Relaxed point defects in SrSnO3 (Pnma)

Each is one defect in a periodic cell, named by the atoms that it adds and removes. Nearby atoms may have rearranged, and its site needn't be the most stable one. Unless it was free, the lattice is the bulk crystal's, which may come from another functional.

One interstitial H atom (HO48Sn16Sr16, charge +1), loosely relaxed in r2SCAN:
81
Lattice="0 0 11.4426 -5.7302 -8.0862 5.7213 5.7302 -8.0862 5.7213" pbc="T T T"
Sr -0.148 -2.024 2.885
O 1.244 -3.756 4.095
O -1.611 -3.761 4.473
O -0.083 -6.065 5.365
Sn -5.72 -8.089 5.732
Sr -2.723 -6.065 5.72
Sr 3.047 -6.065 5.73
Sn -0.003 -4.036 5.715
Sn 0 -0.008 5.72
O 0.072 -2.022 6.095
O 1.637 -7.806 6.942
O 1.637 -4.323 6.943
O -4.119 -7.715 7.044
O -1.249 -7.802 7.344
O 4.481 -7.814 7.322
O -1.251 -4.328 7.341
O -2.822 -10.164 8.122
O 2.95 -10.102 8.216
Sr 0.299 -6.064 8.393
Sn 2.865 -12.113 8.601
Sr -0.134 -10.148 8.612
Sn -2.853 -8.191 8.569
Sn 2.874 -8.088 8.573
Sr -0.135 -1.982 8.612
O 2.839 -6.065 8.941
O -2.676 -6.065 9.104
H -1.828 -6.065 9.621
O -4.459 -8.348 9.829
O 1.242 -8.339 9.808
O 1.243 -3.791 9.81
O 1.287 -11.833 9.885
O -1.597 -11.868 10.161
O -1.621 -8.506 10.16
O 4.13 -8.344 10.18
O -1.62 -3.625 10.159
O -0.364 -6.065 10.854
O -0.05 -14.151 11.075
Sr -3.011 -10.158 11.43
Sr 2.707 -10.063 11.361
Sn -0.042 -8.068 11.405
Sn -0.042 -4.061 11.405
Sn 0.01 -12.127 11.454
Sr 3.061 -6.065 11.462
Sr -2.865 -6.065 11.714
O 0.103 -10.103 11.835
O 0.103 -2.026 11.835
O 1.559 -7.715 12.658
O 1.559 -4.414 12.658
O 1.61 -12.501 12.767
O -4.177 -7.856 12.762
O -1.25 -12.402 13.042
O -1.29 -7.783 13.026
O 4.443 -7.768 13.017
O -1.291 -4.347 13.024
O 2.908 -10.051 13.843
O -2.781 -10.114 13.938
Sr 0.097 -14.151 14.276
Sn -2.857 -12.128 14.295
Sn 2.878 -12.024 14.29
Sr -0.149 -10.106 14.328
Sn -2.865 -8.103 14.323
Sn 2.842 -8.059 14.278
Sr 0.13 -6.064 14.287
Sn 2.842 -4.071 14.278
O -2.957 -6.065 14.638
O 2.772 -6.065 14.695
O 1.243 -8.374 15.536
O 1.273 -11.866 15.553
O -4.445 -8.382 15.604
O -1.599 -11.871 15.9
O -1.612 -8.368 15.917
O 4.132 -8.347 15.884
O 0.024 -14.151 16.794
Sr -3.024 -10.153 17.082
Sn 0 -12.122 17.162
Sr 2.719 -10.059 17.151
Sn -0.003 -8.094 17.158
O 0.072 -10.107 17.538
O 1.553 -12.36 18.484
O -1.289 -12.448 18.736
Sr 0.1 -14.151 20.021
